Relaxed structures from a DFT study of F on O's site next to Mg on Zn's site in InGaZnO4 (P2/m); Ga and Zn ordered in rows, on the O site with 1 Zn at 1.98 Å and 3 In at 2.15 to 2.17 Å

They can include metastable forms, forms that only their symmetry keeps from distorting, and reference structures, such as a clean host or a free molecule. Many lattices were held, and may come from another functional. Learned potentials proposed many of the starting structures, and made any amorphous part.

A supercell with the defect (1 F, 24 Ga, 24 In, 1 Mg, 95 O and 23 Zn atoms, charge +1), relaxed in r2SCAN:
168
Lattice="-6.6269 -7.6318 8.5523 -6.6422 7.5823 -8.6074 -3.3892 -9.5682 -8.6349" pbc="T T T"
Mg -10.041 -1.994 -17.101
O -9.966 -1.951 -15.001
Ga -8.34 -2.924 -14.725
O -13.349 -5.803 -12.827
O -6.703 -5.774 -12.796
O -8.365 -2.915 -12.798
O -10.001 -0.08 -12.804
O -10.002 -5.771 -12.696
O -11.64 -2.919 -12.693
O -8.309 2.817 -12.664
In -11.676 -4.841 -11.686
In -8.362 -4.827 -11.672
In -10.007 -1.975 -11.654
In -6.693 -1.95 -11.654
In -8.336 0.894 -11.659
O -11.706 -6.757 -10.685
O -6.723 -3.872 -10.659
O -8.363 -6.735 -10.558
O -8.367 -1.02 -10.648
O -10.015 -3.879 -10.546
Ga -13.363 -9.622 -8.654
Zn -11.689 -6.739 -8.701
Zn -5.038 -6.712 -8.686
Zn -6.697 -3.861 -8.675
Zn -8.338 -1.003 -8.669
Ga -8.369 -6.74 -8.616
Ga -10.023 -3.888 -8.604
Ga -5.032 -0.993 -8.583
Ga -6.678 1.861 -8.577
O -13.4 -7.735 -8.473
O -6.745 -7.713 -8.444
O -8.402 -4.855 -8.417
O -10.057 -1.995 -8.401
O -6.711 3.75 -8.406
O -9.981 -7.656 -8.318
O -11.642 -4.801 -8.308
O -4.99 -4.784 -8.303
O -6.635 -1.927 -8.294
O -8.289 0.937 -8.28
O -13.38 -9.621 -6.503
O -6.728 -9.603 -6.48
O -15.022 -6.77 -6.5
O -8.378 -6.755 -6.475
O -10.032 -3.905 -6.47
O -9.96 -9.556 -6.379
O -11.616 -6.701 -6.368
O -4.969 -6.683 -6.353
O -3.397 -3.882 -6.45
O -11.676 -1.036 -6.419
O -5.053 -1.003 -6.444
O -6.694 1.854 -6.434
O -8.343 4.701 -6.442
O -13.259 -3.829 -6.323
O -6.618 -3.823 -6.345
O -8.262 -0.96 -6.348
O -9.931 1.884 -6.313
O -4.928 4.768 -6.312
Ga -8.342 -10.517 -6.173
Ga -9.994 -7.668 -6.174
Ga -11.645 -4.815 -6.163
Zn -11.671 -10.533 -6.102
Zn -13.32 -7.69 -6.095
Zn -6.678 -7.669 -6.081
Ga -3.354 -7.636 -6.126
Zn -8.324 -4.818 -6.084
Ga -5.007 -4.796 -6.144
Zn -9.959 -1.966 -6.111
Ga -6.652 -1.937 -6.142
Zn -3.354 -1.942 -6.087
Ga -8.302 0.923 -6.138
Zn -5.046 -10.526 -6.045
Zn -4.99 0.928 -6.041
Zn -6.639 3.787 -6.039
O -9.999 -13.312 -4.154
O -8.342 -10.512 -4.232
O -9.997 -7.67 -4.232
O -11.644 -4.814 -4.215
O -5.013 -4.81 -4.203
O -13.288 -1.91 -4.169
O -6.657 -1.947 -4.2
O -8.316 0.912 -4.193
O -11.652 -10.508 -4.123
O -13.295 -7.671 -4.116
O -6.65 -7.654 -4.101
O -8.294 -4.807 -4.102
O -9.9 -1.977 -4.124
O -3.371 -1.952 -4.102
O -4.959 0.936 -4.059
O -11.661 0.879 -4.039
In -11.55 -1.053 -3.158
In -11.678 -12.419 -3.113
In -8.346 -12.406 -3.106
In -10.002 -9.57 -3.109
In -6.68 -9.563 -3.093
In -11.648 -6.725 -3.1
In -8.328 -6.72 -3.101
In -5.014 -6.708 -3.079
In -13.294 -3.876 -3.084
In -9.963 -3.88 -3.088
In -6.66 -3.855 -3.081
In -3.359 -3.853 -3.062
In -8.292 -0.999 -3.074
In -5.008 -0.987 -3.062
In -1.746 -1.012 -3.127
In -9.959 1.864 -3.063
In -6.642 1.877 -3.06
In -3.325 1.891 -3.034
O -11.672 -14.367 -2.126
O -6.705 -11.474 -2.081
O -8.354 -8.63 -2.084
O -9.997 -5.787 -2.079
O -3.376 -5.762 -2.052
O -11.644 -2.903 -2.092
O -5.023 -2.906 -2.052
O -6.666 -0.041 -2.053
O -8.378 -14.337 -2.005
O -10.003 -11.473 -1.981
O -11.647 -8.624 -1.973
O -13.298 -5.775 -1.97
O -6.666 -5.76 -1.951
O -9.977 -0.059 -1.976
O -5.022 -8.605 -1.943
O -8.311 -2.908 -1.949
O -1.683 -2.848 -1.942
O -3.3 -0.037 -1.946
Zn -6.69 -11.455 -0.103
Zn -8.334 -8.611 -0.115
Zn -9.972 -5.774 -0.099
Zn -3.352 -5.739 -0.071
Zn -11.617 -2.91 -0.097
Zn -4.993 -2.882 -0.072
Zn -6.647 -0.024 -0.068
Ga -8.368 -14.339 -0.047
Ga -10.009 -11.489 -0.039
Ga -5.026 -8.606 -0.008
Ga -6.67 -5.757 -0.02
Ga -8.325 -2.902 -0.008
Ga -1.69 -2.871 0.014
Ga -3.327 -0.032 0.007
O -9.962 -15.277 0.222
O -8.387 -12.457 0.154
O -10.035 -9.599 0.179
O -11.685 -6.738 0.175
O -5.061 -6.726 0.215
O -6.705 -3.878 0.207
O -8.357 -1.015 0.174
O -1.701 -0.987 0.187
O -6.633 -9.523 0.318
O -8.266 -6.687 0.319
O -9.926 -3.844 0.294
O -3.286 -3.808 0.312
O -11.578 -0.973 0.25
O -4.935 -0.944 0.3
O -8.346 -2.896 2.131
O -6.683 -5.757 2.193
O -8.263 -8.575 2.3
O -9.892 -5.727 2.284
O -4.912 -2.831 2.255
Ga -6.644 -9.534 2.447
Ga -8.281 -6.692 2.448
Ga -9.938 -3.837 2.447
Zn -8.321 -12.418 2.513
Zn -4.987 -6.685 2.545
Zn -6.63 -3.805 2.496
Ga -3.307 -3.809 2.47
O -8.246 -6.72 4.438
In -6.634 -5.638 5.443
F -6.658 -7.65 6.668
